Relaxed structures from a DFT study of Mn at the Σ13 (510)[001] symmetric tilt grain boundary in fcc Cu

They can include metastable forms and reference structures, such as a clean host or a free molecule. Learned potentials proposed many of the starting structures, and made any amorphous part.

A periodic cell (Cu203Mn, net moment 4.3 μB), relaxed in r2SCAN with the first 36 atoms held:
204
Lattice="10.727 0 0 0 9.1162 0 0 0 24.288" pbc="T T T"
Cu 2.682 0.606 0
Cu 6.257 0.606 0
Cu 9.833 0.606 0
Cu 0.894 4.289 0
Cu 4.47 4.289 0
Cu 8.045 4.289 0
Cu 2.682 6.128 0
Cu 6.257 6.128 0
Cu 9.833 6.128 0
Cu 0.894 7.963 0
Cu 4.47 7.963 0
Cu 8.045 7.963 0
Cu 2.682 2.718 1.156
Cu 6.257 2.718 1.156
Cu 9.833 2.718 1.156
Cu 0.894 0.916 1.518
Cu 4.47 0.916 1.518
Cu 8.045 0.916 1.518
Cu 2.682 8.123 1.769
Cu 6.257 8.123 1.769
Cu 9.833 8.123 1.769
Cu 0.894 6.397 1.901
Cu 4.47 6.397 1.901
Cu 8.045 6.397 1.901
Cu 0.894 6.397 22.387
Cu 4.47 6.397 22.387
Cu 8.045 6.397 22.387
Cu 2.682 8.123 22.519
Cu 6.257 8.123 22.519
Cu 9.833 8.123 22.519
Cu 0.894 0.916 22.77
Cu 4.47 0.916 22.77
Cu 8.045 0.916 22.77
Cu 2.682 2.718 23.132
Cu 6.257 2.718 23.132
Cu 9.833 2.718 23.132
Cu 2.682 4.811 2.244
Cu 6.258 4.81 2.243
Cu 9.834 4.811 2.243
Cu 0.895 3.079 2.745
Cu 4.469 3.079 2.743
Cu 8.048 3.08 2.743
Cu 2.683 1.215 3.152
Cu 6.258 1.213 3.152
Cu 9.834 1.215 3.152
Cu 0.896 8.516 3.483
Cu 4.471 8.514 3.485
Cu 8.046 8.514 3.484
Cu 2.683 6.786 3.807
Cu 6.258 6.785 3.805
Cu 9.834 6.786 3.807
Cu 0.896 5.114 4.111
Cu 4.472 5.115 4.109
Cu 8.047 5.115 4.109
Cu 2.684 3.382 4.449
Cu 6.26 3.38 4.441
Cu 9.835 3.382 4.449
Cu 0.897 1.588 4.825
Cu 4.474 1.587 4.823
Cu 8.046 1.586 4.823
Cu 2.688 8.915 5.206
Cu 6.261 8.912 5.208
Cu 9.834 8.915 5.206
Cu 0.898 7.158 5.58
Cu 4.476 7.156 5.586
Cu 8.046 7.157 5.586
Cu 2.689 5.419 5.921
Cu 6.261 5.417 5.918
Cu 9.834 5.419 5.921
Cu 0.898 3.691 6.224
Cu 4.48 3.69 6.217
Cu 8.044 3.689 6.217
Cu 2.692 1.952 6.548
Cu 6.262 1.953 6.549
Cu 9.832 1.951 6.547
Cu 0.899 0.192 6.917
Cu 4.48 0.195 6.925
Cu 8.046 0.195 6.925
Cu 2.692 7.532 7.304
Cu 6.263 7.518 7.315
Cu 9.835 7.531 7.304
Cu 0.9 5.74 7.681
Cu 4.481 5.732 7.691
Cu 8.046 5.731 7.69
Cu 2.696 3.993 8.03
Cu 6.263 3.998 8.034
Cu 9.832 3.993 8.03
Cu 0.901 2.303 8.317
Cu 4.486 2.32 8.336
Cu 8.043 2.32 8.336
Cu 2.697 0.592 8.65
Cu 6.265 0.59 8.651
Cu 9.832 0.592 8.65
Cu 0.902 7.917 8.98
Cu 4.485 7.901 8.989
Cu 8.046 7.9 8.989
Cu 6.265 6.026 9.414
Cu 2.696 6.072 9.378
Cu 9.833 6.072 9.377
Cu 4.463 4.308 9.898
Cu 8.068 4.308 9.897
Mn 0.902 4.29 9.968
Cu 2.74 2.662 10.241
Cu 6.266 2.725 10.249
Cu 9.792 2.661 10.24
Cu 0.903 1.007 10.382
Cu 4.511 0.965 10.379
Cu 8.023 0.964 10.379
Cu 2.694 8.221 10.633
Cu 6.267 8.176 10.641
Cu 9.84 8.221 10.633
Cu 4.457 6.395 10.994
Cu 8.075 6.394 10.995
Cu 0.901 6.465 10.991
Cu 6.266 4.832 12.113
Cu 2.71 1.146 12.165
Cu 9.825 1.145 12.165
Cu 6.268 1.15 12.158
Cu 0.903 2.934 12.197
Cu 4.485 2.989 12.154
Cu 8.05 2.989 12.154
Cu 2.669 4.811 12.164
Cu 9.864 4.812 12.168
Cu 0.904 8.541 12.166
Cu 4.484 8.501 12.161
Cu 8.051 8.5 12.161
Cu 0.905 6.399 13.301
Cu 4.486 6.387 13.307
Cu 8.05 6.387 13.307
Cu 2.694 8.192 13.675
Cu 6.268 8.192 13.678
Cu 9.842 8.192 13.674
Cu 0.904 0.984 13.947
Cu 4.486 0.986 13.93
Cu 8.049 0.985 13.93
Cu 2.698 2.71 14.067
Cu 6.268 2.717 14.056
Cu 9.837 2.71 14.066
Cu 0.905 4.303 14.396
Cu 4.482 4.302 14.402
Cu 8.055 4.302 14.402
Cu 2.692 6.03 14.898
Cu 6.267 6.031 14.904
Cu 9.843 6.03 14.897
Cu 0.903 7.892 15.307
Cu 4.479 7.894 15.308
Cu 8.055 7.894 15.308
Cu 2.694 0.595 15.644
Cu 6.266 0.595 15.645
Cu 9.837 0.594 15.644
Cu 0.901 2.328 15.968
Cu 4.479 2.326 15.965
Cu 8.051 2.326 15.965
Cu 2.69 3.995 16.266
Cu 6.266 3.994 16.268
Cu 9.841 3.995 16.266
Cu 0.902 5.728 16.602
Cu 4.477 5.73 16.604
Cu 8.054 5.73 16.604
Cu 2.689 7.523 16.977
Cu 6.265 7.524 16.978
Cu 9.841 7.523 16.977
Cu 0.9 0.197 17.362
Cu 4.476 0.197 17.366
Cu 8.051 0.197 17.366
Cu 2.688 1.952 17.745
Cu 6.263 1.952 17.747
Cu 9.838 1.952 17.745
Cu 0.899 3.691 18.078
Cu 4.474 3.691 18.077
Cu 8.051 3.691 18.077
Cu 2.687 5.42 18.371
Cu 6.263 5.42 18.371
Cu 9.839 5.42 18.371
Cu 0.899 7.158 18.7
Cu 4.474 7.158 18.702
Cu 8.05 7.158 18.701
Cu 2.685 8.911 19.08
Cu 6.261 8.911 19.081
Cu 9.838 8.911 19.08
Cu 0.897 1.584 19.468
Cu 4.472 1.585 19.469
Cu 8.048 1.585 19.469
Cu 2.684 3.38 19.845
Cu 6.26 3.38 19.844
Cu 9.836 3.38 19.845
Cu 0.896 5.117 20.181
Cu 4.471 5.117 20.181
Cu 8.047 5.117 20.181
Cu 2.684 6.785 20.483
Cu 6.26 6.785 20.483
Cu 9.836 6.785 20.483
Cu 0.896 8.513 20.805
Cu 4.471 8.514 20.804
Cu 8.047 8.514 20.804
Cu 2.683 1.212 21.137
Cu 6.258 1.212 21.137
Cu 9.834 1.212 21.137
Cu 0.894 3.079 21.544
Cu 4.47 3.079 21.544
Cu 8.046 3.079 21.544
Cu 2.681 4.81 22.048
Cu 6.257 4.81 22.047
Cu 9.832 4.81 22.048

A periodic cell (Cu203Mn, net moment 4.2 μB), relaxed in r2SCAN with the first 36 atoms held:
204
Lattice="10.727 0 0 0 9.1162 0 0 0 24.288" pbc="T T T"
Cu 2.682 0.606 0
Cu 6.257 0.606 0
Cu 9.833 0.606 0
Cu 0.894 4.289 0
Cu 4.47 4.289 0
Cu 8.045 4.289 0
Cu 2.682 6.128 0
Cu 6.257 6.128 0
Cu 9.833 6.128 0
Cu 0.894 7.963 0
Cu 4.47 7.963 0
Cu 8.045 7.963 0
Cu 2.682 2.718 1.156
Cu 6.257 2.718 1.156
Cu 9.833 2.718 1.156
Cu 0.894 0.916 1.518
Cu 4.47 0.916 1.518
Cu 8.045 0.916 1.518
Cu 2.682 8.123 1.769
Cu 6.257 8.123 1.769
Cu 9.833 8.123 1.769
Cu 0.894 6.397 1.901
Cu 4.47 6.397 1.901
Cu 8.045 6.397 1.901
Cu 0.894 6.397 22.387
Cu 4.47 6.397 22.387
Cu 8.045 6.397 22.387
Cu 2.682 8.123 22.519
Cu 6.257 8.123 22.519
Cu 9.833 8.123 22.519
Cu 0.894 0.916 22.77
Cu 4.47 0.916 22.77
Cu 8.045 0.916 22.77
Cu 2.682 2.718 23.132
Cu 6.257 2.718 23.132
Cu 9.833 2.718 23.132
Cu 2.683 4.812 2.239
Cu 6.257 4.81 2.242
Cu 9.834 4.811 2.241
Cu 0.894 3.079 2.744
Cu 4.471 3.079 2.744
Cu 8.046 3.08 2.742
Cu 2.683 1.21 3.156
Cu 6.259 1.212 3.151
Cu 9.833 1.212 3.151
Cu 0.897 8.513 3.489
Cu 4.469 8.514 3.489
Cu 8.047 8.51 3.478
Cu 2.683 6.785 3.81
Cu 6.257 6.785 3.807
Cu 9.836 6.785 3.807
Cu 0.896 5.114 4.109
Cu 4.472 5.114 4.109
Cu 8.047 5.116 4.106
Cu 2.684 3.383 4.435
Cu 6.261 3.38 4.444
Cu 9.833 3.38 4.444
Cu 0.892 1.586 4.822
Cu 4.476 1.586 4.823
Cu 8.048 1.585 4.822
Cu 2.685 8.911 5.223
Cu 6.269 8.909 5.203
Cu 9.828 8.909 5.203
Cu 0.898 7.15 5.592
Cu 4.473 7.15 5.593
Cu 8.049 7.157 5.587
Cu 2.686 5.404 5.92
Cu 6.263 5.418 5.918
Cu 9.836 5.418 5.918
Cu 0.891 3.69 6.218
Cu 4.481 3.691 6.218
Cu 8.05 3.691 6.216
Cu 2.686 1.968 6.531
Cu 6.27 1.953 6.549
Cu 9.83 1.952 6.549
Cu 0.881 0.191 6.918
Cu 4.494 0.192 6.918
Cu 8.05 0.195 6.931
Cu 2.688 7.5 7.319
Cu 6.262 7.523 7.314
Cu 9.839 7.522 7.314
Cu 0.899 5.719 7.699
Cu 4.476 5.719 7.699
Cu 8.052 5.743 7.685
Cu 2.688 3.98 8.04
Cu 6.285 4.008 8.028
Cu 9.818 4.007 8.028
Cu 0.864 2.343 8.338
Cu 4.513 2.344 8.338
Cu 8.053 2.321 8.34
Mn 2.689 0.609 8.686
Cu 6.264 0.592 8.661
Cu 9.841 0.591 8.66
Cu 0.891 7.877 9.005
Cu 4.489 7.878 9.005
Cu 8.053 7.896 8.991
Cu 2.689 6.017 9.416
Cu 6.276 6.034 9.399
Cu 9.829 6.033 9.401
Cu 0.884 4.302 9.902
Cu 4.495 4.302 9.902
Cu 8.053 4.31 9.902
Cu 2.69 2.747 10.274
Cu 6.284 2.72 10.254
Cu 9.824 2.72 10.253
Cu 0.869 1.01 10.411
Cu 4.512 1.011 10.411
Cu 8.054 0.982 10.383
Cu 6.276 8.198 10.637
Cu 9.833 8.197 10.637
Cu 2.692 8.15 10.677
Cu 0.882 6.384 11.002
Cu 4.499 6.383 11.003
Cu 8.052 6.397 11.002
Cu 2.692 1.146 12.143
Cu 6.285 1.154 12.169
Cu 9.825 1.154 12.169
Cu 0.895 2.992 12.158
Cu 4.488 2.992 12.158
Cu 8.055 2.991 12.156
Cu 2.69 4.833 12.15
Cu 6.274 4.828 12.171
Cu 9.834 4.828 12.161
Cu 0.889 8.506 12.156
Cu 4.494 8.506 12.157
Cu 8.055 8.507 12.164
Cu 0.905 6.398 13.312
Cu 4.477 6.398 13.313
Cu 8.057 6.398 13.315
Cu 2.692 8.199 13.663
Cu 6.271 8.197 13.682
Cu 9.842 8.198 13.682
Cu 0.904 0.994 13.92
Cu 4.479 0.994 13.92
Cu 8.055 0.989 13.939
Cu 2.692 2.718 14.045
Cu 6.269 2.721 14.06
Cu 9.843 2.72 14.06
Cu 0.907 4.306 14.399
Cu 4.479 4.306 14.399
Cu 8.057 4.306 14.401
Cu 2.691 6.038 14.902
Cu 6.266 6.033 14.901
Cu 9.845 6.034 14.902
Cu 0.906 7.903 15.306
Cu 4.476 7.904 15.306
Cu 8.055 7.9 15.313
Cu 2.69 0.601 15.634
Cu 6.262 0.601 15.644
Cu 9.845 0.601 15.644
Cu 0.903 2.328 15.96
Cu 4.476 2.328 15.96
Cu 8.053 2.33 15.966
Cu 2.69 3.996 16.261
Cu 6.264 3.997 16.267
Cu 9.843 3.997 16.267
Cu 0.903 5.734 16.602
Cu 4.476 5.734 16.601
Cu 8.053 5.732 16.602
Cu 2.69 7.53 16.977
Cu 6.263 7.527 16.976
Cu 9.843 7.528 16.977
Cu 0.903 0.202 17.365
Cu 4.474 0.202 17.365
Cu 8.051 0.202 17.366
Cu 2.687 1.954 17.742
Cu 6.262 1.955 17.745
Cu 9.84 1.955 17.746
Cu 0.9 3.693 18.075
Cu 4.473 3.693 18.075
Cu 8.05 3.693 18.077
Cu 2.687 5.422 18.369
Cu 6.262 5.422 18.369
Cu 9.839 5.422 18.369
Cu 0.9 7.16 18.701
Cu 4.474 7.16 18.701
Cu 8.05 7.161 18.7
Cu 2.686 8.914 19.082
Cu 6.261 8.914 19.08
Cu 9.838 8.914 19.08
Cu 0.897 1.588 19.468
Cu 4.472 1.588 19.468
Cu 8.048 1.587 19.468
Cu 2.684 3.382 19.844
Cu 6.26 3.383 19.843
Cu 9.836 3.382 19.844
Cu 0.896 5.118 20.181
Cu 4.471 5.118 20.18
Cu 8.047 5.119 20.179
Cu 2.684 6.786 20.482
Cu 6.26 6.786 20.482
Cu 9.835 6.786 20.482
Cu 0.896 8.515 20.805
Cu 4.472 8.515 20.804
Cu 8.047 8.515 20.803
Cu 2.683 1.213 21.137
Cu 6.258 1.214 21.136
Cu 9.834 1.213 21.137
Cu 0.894 3.08 21.545
Cu 4.47 3.08 21.544
Cu 8.046 3.08 21.544
Cu 2.681 4.81 22.047
Cu 6.257 4.81 22.047
Cu 9.832 4.81 22.047

A periodic cell (Cu203Mn, net moment 4.2 μB), relaxed in r2SCAN with the first 36 atoms held:
204
Lattice="10.727 0 0 0 9.1162 0 0 0 24.288" pbc="T T T"
Cu 2.682 0.606 0
Cu 6.257 0.606 0
Cu 9.833 0.606 0
Cu 0.894 4.289 0
Cu 4.47 4.289 0
Cu 8.045 4.289 0
Cu 2.682 6.128 0
Cu 6.257 6.128 0
Cu 9.833 6.128 0
Cu 0.894 7.963 0
Cu 4.47 7.963 0
Cu 8.045 7.963 0
Cu 2.682 2.718 1.156
Cu 6.257 2.718 1.156
Cu 9.833 2.718 1.156
Cu 0.894 0.916 1.518
Cu 4.47 0.916 1.518
Cu 8.045 0.916 1.518
Cu 2.682 8.123 1.769
Cu 6.257 8.123 1.769
Cu 9.833 8.123 1.769
Cu 0.894 6.397 1.901
Cu 4.47 6.397 1.901
Cu 8.045 6.397 1.901
Cu 0.894 6.397 22.387
Cu 4.47 6.397 22.387
Cu 8.045 6.397 22.387
Cu 2.682 8.123 22.519
Cu 6.257 8.123 22.519
Cu 9.833 8.123 22.519
Cu 0.894 0.916 22.77
Cu 4.47 0.916 22.77
Cu 8.045 0.916 22.77
Cu 2.682 2.718 23.132
Cu 6.257 2.718 23.132
Cu 9.833 2.718 23.132
Cu 2.682 4.811 2.242
Cu 6.258 4.811 2.241
Cu 9.834 4.811 2.242
Cu 0.895 3.079 2.744
Cu 4.47 3.08 2.742
Cu 8.047 3.08 2.742
Cu 6.258 1.213 3.15
Cu 2.682 1.212 3.152
Cu 9.835 1.212 3.152
Cu 0.895 8.513 3.486
Cu 4.47 8.513 3.485
Cu 8.048 8.513 3.484
Cu 2.682 6.786 3.806
Cu 6.259 6.786 3.806
Cu 9.836 6.786 3.806
Cu 0.896 5.117 4.107
Cu 4.471 5.116 4.107
Cu 8.048 5.116 4.106
Cu 2.684 3.382 4.443
Cu 6.26 3.38 4.441
Cu 9.835 3.382 4.443
Cu 0.897 1.584 4.824
Cu 4.472 1.586 4.819
Cu 8.048 1.586 4.819
Cu 2.684 8.912 5.211
Cu 6.261 8.914 5.204
Cu 9.837 8.912 5.211
Cu 0.898 7.156 5.59
Cu 4.469 7.156 5.586
Cu 8.054 7.156 5.585
Cu 2.686 5.42 5.92
Cu 6.261 5.417 5.913
Cu 9.838 5.42 5.92
Cu 0.898 3.695 6.208
Cu 4.475 3.69 6.213
Cu 8.049 3.69 6.213
Cu 2.689 1.954 6.541
Cu 6.262 1.953 6.542
Cu 9.835 1.953 6.54
Cu 0.899 0.19 6.93
Cu 4.477 0.198 6.921
Cu 8.048 0.198 6.921
Cu 2.685 7.525 7.32
Cu 6.263 7.519 7.292
Cu 9.841 7.525 7.32
Cu 0.9 5.73 7.694
Cu 4.478 5.726 7.686
Cu 8.049 5.726 7.685
Cu 2.693 3.991 8.024
Cu 6.263 3.995 8.025
Cu 9.835 3.991 8.024
Cu 0.901 2.323 8.302
Cu 4.482 2.325 8.328
Cu 8.047 2.325 8.328
Cu 2.694 0.605 8.643
Cu 6.265 0.594 8.648
Cu 9.835 0.605 8.642
Cu 0.902 7.896 9.009
Cu 4.502 7.892 8.966
Cu 8.029 7.891 8.966
Cu 2.696 6.023 9.392
Cu 6.265 6.035 9.392
Cu 9.833 6.023 9.391
Cu 0.902 4.268 9.867
Cu 4.487 4.304 9.896
Cu 8.044 4.303 9.896
Cu 2.706 2.717 10.239
Cu 6.266 2.709 10.236
Cu 9.825 2.717 10.239
Cu 0.903 1.022 10.353
Cu 4.487 0.988 10.37
Cu 8.047 0.987 10.37
Cu 2.728 8.2 10.584
Cu 6.267 8.197 10.633
Cu 9.805 8.2 10.584
Cu 0.9 6.335 10.98
Cu 4.481 6.397 10.986
Cu 8.051 6.396 10.987
Cu 6.267 1.149 12.148
Cu 2.706 1.159 12.148
Cu 9.829 1.159 12.147
Cu 0.904 2.983 12.145
Cu 4.497 2.992 12.145
Cu 8.038 2.991 12.145
Cu 2.704 4.813 12.135
Cu 6.267 4.839 12.135
Cu 9.829 4.813 12.143
Mn 0.904 8.482 12.144
Cu 4.473 8.508 12.148
Cu 8.062 8.508 12.149
Cu 0.906 6.338 13.314
Cu 4.484 6.396 13.303
Cu 8.052 6.397 13.304
Cu 2.728 8.201 13.71
Cu 6.267 8.197 13.664
Cu 9.809 8.2 13.71
Cu 0.906 1.021 13.939
Cu 4.488 0.988 13.925
Cu 8.048 0.988 13.925
Cu 2.708 2.72 14.051
Cu 6.268 2.713 14.053
Cu 9.829 2.719 14.051
Cu 0.906 4.27 14.425
Cu 4.49 4.305 14.394
Cu 8.048 4.305 14.394
Cu 2.7 6.024 14.902
Cu 6.267 6.034 14.901
Cu 9.836 6.024 14.9
Cu 0.904 7.898 15.285
Cu 4.503 7.891 15.325
Cu 8.031 7.892 15.325
Cu 2.696 0.606 15.649
Cu 6.266 0.596 15.644
Cu 9.836 0.606 15.649
Cu 0.902 2.324 15.989
Cu 4.483 2.327 15.964
Cu 8.048 2.327 15.963
Cu 2.695 3.99 16.267
Cu 6.266 3.995 16.266
Cu 9.837 3.991 16.267
Cu 0.902 5.73 16.598
Cu 4.481 5.727 16.607
Cu 8.051 5.727 16.606
Cu 2.687 7.526 16.97
Cu 6.266 7.52 16.997
Cu 9.843 7.525 16.969
Cu 0.9 0.192 17.362
Cu 4.478 0.2 17.369
Cu 8.05 0.2 17.369
Cu 6.263 1.953 17.749
Cu 2.69 1.953 17.75
Cu 9.836 1.953 17.75
Cu 0.899 3.695 18.084
Cu 4.476 3.69 18.08
Cu 8.049 3.69 18.079
Cu 2.687 5.42 18.369
Cu 6.263 5.417 18.376
Cu 9.839 5.42 18.368
Cu 0.899 7.157 18.699
Cu 4.47 7.158 18.704
Cu 8.055 7.158 18.704
Cu 2.685 8.911 19.079
Cu 6.262 8.912 19.085
Cu 9.838 8.911 19.079
Cu 0.897 1.584 19.468
Cu 4.473 1.585 19.472
Cu 8.048 1.586 19.472
Cu 2.685 3.381 19.846
Cu 6.26 3.38 19.848
Cu 9.835 3.382 19.846
Cu 0.896 5.118 20.182
Cu 4.471 5.117 20.182
Cu 8.048 5.117 20.182
Cu 2.683 6.785 20.483
Cu 6.26 6.785 20.483
Cu 9.837 6.785 20.483
Cu 0.896 8.513 20.804
Cu 4.47 8.513 20.805
Cu 8.048 8.513 20.805
Cu 2.682 1.212 21.137
Cu 6.259 1.212 21.139
Cu 9.835 1.212 21.137
Cu 0.894 3.079 21.544
Cu 4.47 3.08 21.546
Cu 8.046 3.08 21.546
Cu 2.68 4.81 22.048
Cu 6.257 4.81 22.049
Cu 9.833 4.81 22.048

A slab (Cu203Mn, net moment 4.2 μB), relaxed in r2SCAN with the first 36 atoms held:
204
Lattice="10.727 0 0 0 9.1162 0 0 0 36.42" pbc="T T F"
Cu 0.897 6.409 17.013
Cu 4.473 6.409 17.013
Cu 8.048 6.409 17.013
Cu 2.685 8.138 17.146
Cu 6.261 8.138 17.146
Cu 9.836 8.138 17.146
Cu 0.897 0.931 17.391
Cu 4.473 0.931 17.391
Cu 8.048 0.931 17.391
Cu 2.685 2.721 17.74
Cu 6.261 2.721 17.74
Cu 9.836 2.721 17.74
Cu 2.685 0.624 18.911
Cu 6.261 0.624 18.911
Cu 9.836 0.624 18.911
Cu 0.897 4.307 18.859
Cu 4.473 4.307 18.859
Cu 8.048 4.307 18.859
Cu 2.685 6.146 18.915
Cu 6.261 6.146 18.915
Cu 9.836 6.146 18.915
Cu 0.897 7.982 18.912
Cu 4.473 7.982 18.912
Cu 8.048 7.982 18.912
Cu 2.685 2.747 20.052
Cu 6.261 2.747 20.052
Cu 9.836 2.747 20.052
Cu 0.897 0.942 20.418
Cu 4.473 0.942 20.418
Cu 8.048 0.942 20.418
Cu 2.685 8.139 20.676
Cu 6.261 8.139 20.676
Cu 9.836 8.139 20.676
Cu 0.897 6.412 20.809
Cu 4.473 6.412 20.809
Cu 8.048 6.412 20.809
Cu 0.903 8.667 6.489
Cu 4.479 8.667 6.489
Cu 8.054 8.667 6.489
Cu 2.691 1.253 6.799
Cu 6.267 1.253 6.799
Cu 9.842 1.253 6.799
Cu 0.903 2.986 7.114
Cu 4.479 2.986 7.114
Cu 8.055 2.986 7.114
Cu 2.691 4.727 7.431
Cu 6.267 4.727 7.431
Cu 9.842 4.727 7.431
Cu 0.903 6.476 7.717
Cu 4.479 6.476 7.716
Cu 8.054 6.476 7.716
Cu 2.691 8.203 8.066
Cu 6.266 8.203 8.066
Cu 9.842 8.203 8.066
Cu 0.903 0.898 8.488
Cu 4.479 0.898 8.488
Cu 8.055 0.898 8.488
Cu 2.691 2.661 8.824
Cu 6.267 2.661 8.824
Cu 9.843 2.661 8.824
Cu 0.904 4.413 9.14
Cu 4.48 4.413 9.14
Cu 8.055 4.413 9.14
Cu 2.692 6.15 9.476
Cu 6.267 6.15 9.476
Cu 9.843 6.15 9.476
Cu 0.904 7.896 9.842
Cu 4.479 7.896 9.842
Cu 8.055 7.896 9.842
Cu 2.692 0.538 10.217
Cu 6.267 0.538 10.216
Cu 9.843 0.538 10.217
Cu 0.903 2.303 10.577
Cu 4.479 2.303 10.577
Cu 8.055 2.303 10.577
Cu 2.692 4.048 10.916
Cu 6.268 4.048 10.915
Cu 9.843 4.048 10.916
Cu 0.904 5.784 11.242
Cu 4.479 5.785 11.242
Cu 8.055 5.784 11.242
Cu 2.691 7.534 11.584
Cu 6.266 7.535 11.584
Cu 9.842 7.534 11.584
Cu 0.902 0.185 11.958
Cu 4.478 0.185 11.958
Cu 8.053 0.185 11.958
Cu 2.69 1.948 12.335
Cu 6.265 1.947 12.335
Cu 9.841 1.948 12.335
Cu 0.901 3.702 12.686
Cu 4.477 3.702 12.686
Cu 8.052 3.702 12.686
Cu 2.689 5.443 13.008
Cu 6.264 5.443 13.008
Cu 9.84 5.443 13.008
Cu 0.901 7.179 13.334
Cu 4.476 7.178 13.334
Cu 8.052 7.178 13.334
Cu 2.688 8.922 13.688
Cu 6.263 8.922 13.688
Cu 9.839 8.922 13.688
Cu 0.9 1.591 14.067
Cu 4.476 1.591 14.067
Cu 8.051 1.591 14.067
Cu 2.688 3.385 14.449
Cu 6.263 3.385 14.448
Cu 9.839 3.385 14.448
Cu 0.899 5.127 14.8
Cu 4.475 5.127 14.8
Cu 8.051 5.127 14.8
Cu 2.687 6.803 15.112
Cu 6.262 6.802 15.113
Cu 9.838 6.802 15.112
Cu 0.898 8.531 15.427
Cu 4.474 8.531 15.427
Cu 8.05 8.531 15.427
Cu 2.686 1.22 15.745
Cu 6.262 1.22 15.746
Cu 9.837 1.22 15.745
Cu 0.898 3.086 16.151
Cu 4.474 3.086 16.152
Cu 8.049 3.086 16.152
Cu 2.685 4.819 16.667
Cu 6.26 4.819 16.666
Cu 9.836 4.819 16.667
Cu 2.685 4.827 21.165
Cu 6.26 4.825 21.163
Cu 9.835 4.826 21.166
Cu 0.898 3.098 21.653
Cu 4.473 3.093 21.657
Cu 8.049 3.093 21.657
Cu 2.686 1.237 22.054
Cu 6.261 1.238 22.055
Cu 9.835 1.238 22.054
Cu 0.897 8.54 22.384
Cu 4.474 8.542 22.382
Cu 8.048 8.542 22.382
Cu 2.684 6.809 22.716
Cu 6.261 6.805 22.708
Cu 9.837 6.808 22.716
Cu 0.897 5.132 23.024
Cu 4.473 5.13 23.02
Cu 8.049 5.13 23.021
Cu 2.686 3.391 23.364
Cu 6.261 3.393 23.364
Cu 9.837 3.392 23.364
Cu 0.898 1.604 23.731
Cu 4.474 1.602 23.741
Cu 8.049 1.602 23.742
Cu 2.689 8.94 24.113
Cu 6.263 8.939 24.114
Cu 9.836 8.94 24.113
Cu 0.899 7.189 24.49
Cu 4.484 7.185 24.473
Cu 8.043 7.186 24.473
Cu 2.689 5.439 24.821
Cu 6.263 5.443 24.822
Cu 9.837 5.439 24.821
Cu 0.9 3.698 25.137
Cu 4.478 3.709 25.138
Cu 8.05 3.709 25.138
Cu 2.691 1.97 25.48
Cu 6.264 1.967 25.476
Cu 9.838 1.969 25.48
Cu 0.901 0.222 25.837
Cu 4.478 0.206 25.849
Cu 8.05 0.205 25.85
Cu 2.707 7.543 26.211
Cu 6.265 7.548 26.224
Cu 9.823 7.542 26.212
Cu 0.9 5.774 26.579
Cu 4.476 5.794 26.586
Cu 8.052 5.794 26.586
Cu 2.693 4.057 26.931
Cu 6.264 4.066 26.925
Cu 9.835 4.056 26.932
Cu 0.902 2.327 27.268
Cu 4.488 2.336 27.251
Cu 8.041 2.335 27.251
Cu 2.705 0.59 27.596
Cu 6.264 0.569 27.582
Cu 9.823 0.589 27.597
Cu 4.467 7.917 27.949
Cu 8.061 7.918 27.949
Mn 0.9 7.916 27.975
Cu 2.706 6.082 28.394
Cu 6.263 6.11 28.358
Cu 9.821 6.081 28.396
Cu 0.9 4.385 28.706
Cu 4.497 4.372 28.709
Cu 8.03 4.371 28.71
Cu 6.264 2.631 28.976
Cu 2.701 2.654 28.977
Cu 9.828 2.652 28.977
Cu 0.901 0.935 29.333
Cu 4.486 0.913 29.295
Cu 8.043 0.913 29.295
Cu 6.264 8.285 29.62
Cu 2.718 8.289 29.675
Cu 9.81 8.289 29.676
Cu 0.9 6.561 29.998
Cu 4.5 6.563 29.952
Cu 8.027 6.562 29.953
